Relaxed surfaces of W2O4Br5Li (P-1)

Miller indices refer to the conventional cell with roughly a = 18.9 Å, b = 7.7 Å, c = 7.5 Å, alpha = 90.0°, beta = 95.7°, gamma = 95.8°. A slab's termination, or an adsorbate's site, needn't be the most stable one. Unless it was free, the lattice is the bulk crystal's, which may come from another functional.

A (100) slab (20 Br, 4 Li, 16 O and 8 W atoms), relaxed in r2SCAN+rVV10 with the first 20 atoms held:
48
Lattice="7.468 0 0 0 7.6068 0 0 0 30.3624" pbc="T T F"
O 5.928 0.048 12.925
O 3.773 1.598 12.924
W 1.977 1.673 12.923
W 5.711 2.125 12.923
O 0.039 2.2 12.923
O 2.194 3.751 12.925
O 5.355 3.853 12.923
O 0.032 5.439 12.925
W 2.023 5.504 12.924
W 5.757 5.902 12.924
O 3.766 5.967 12.924
O 1.622 7.553 12.924
Br 1.831 1.929 15.363
Br 5.567 1.87 15.363
Br 1.826 5.707 15.366
Br 5.557 5.698 15.366
Br 7.426 0.002 18.108
Br 3.685 3.772 18.111
Br 7.417 3.83 18.111
Br 3.69 7.6 18.108
Br 3.728 0.011 7.34
Br 7.462 0.013 7.34
Li 1.863 1.911 7.328
Li 5.597 1.917 7.329
Br 3.728 3.814 7.34
Br 7.462 3.816 7.34
Li 1.864 5.716 7.331
Li 5.598 5.719 7.332
Br 1.828 1.94 10.484
Br 5.562 1.857 10.484
Br 1.818 5.712 10.481
Br 5.552 5.692 10.481
O 5.481 0.263 20.549
O 3.317 1.95 20.549
O 5.474 3.498 20.55
O 1.74 4.104 20.549
O 7.051 5.652 20.549
O 1.747 7.34 20.55
W 3.487 0.198 20.551
O 0.159 1.848 20.55
W 7.268 3.573 20.551
W 3.534 4.03 20.551
O 3.893 5.755 20.55
W 7.222 7.404 20.551
Br 7.424 0.001 22.993
Br 3.682 3.769 22.99
Br 7.415 3.835 22.99
Br 3.691 7.6 22.993

A (100) slab (20 Br, 4 Li, 16 O and 8 W atoms), relaxed in r2SCAN+rVV10 with the first 16 atoms held:
48
Lattice="7.468 0 0 0 7.6068 0 0 0 30.7229" pbc="T T F"
Br 1.916 1.915 12.255
Br 5.65 1.893 12.255
Br 1.906 5.75 12.252
Br 5.64 5.666 12.252
Br 0 0 15.361
Br 3.734 0 15.361
Li 1.866 1.896 15.357
Li 5.6 1.907 15.357
Br 0 3.803 15.361
Br 3.734 3.803 15.361
Li 1.868 5.7 15.366
Li 5.602 5.711 15.366
Br 1.828 1.941 18.471
Br 5.562 1.857 18.471
Br 1.817 5.713 18.468
Br 5.552 5.692 18.468
Br 1.91 1.907 7.37
Br 5.642 1.901 7.371
Br 1.901 5.736 7.374
Br 5.636 5.678 7.374
O 5.847 0.054 9.813
O 3.703 1.641 9.813
W 1.712 1.705 9.812
W 5.446 2.103 9.812
O 7.437 2.168 9.813
O 2.113 3.755 9.814
O 5.275 3.856 9.812
O 7.43 5.407 9.814
W 1.758 5.482 9.813
W 5.491 5.933 9.812
O 3.696 6.008 9.813
O 1.541 7.559 9.812
O 5.927 0.047 20.911
O 3.772 1.599 20.91
W 1.976 1.674 20.91
W 5.71 2.125 20.91
O 0.038 2.2 20.909
O 2.193 3.751 20.911
O 5.355 3.852 20.909
O 0.031 5.439 20.91
W 2.022 5.504 20.911
W 5.756 5.901 20.911
O 3.765 5.966 20.91
O 1.621 7.553 20.909
Br 1.832 1.929 23.349
Br 5.567 1.871 23.349
Br 1.826 5.706 23.352
Br 5.558 5.7 23.352
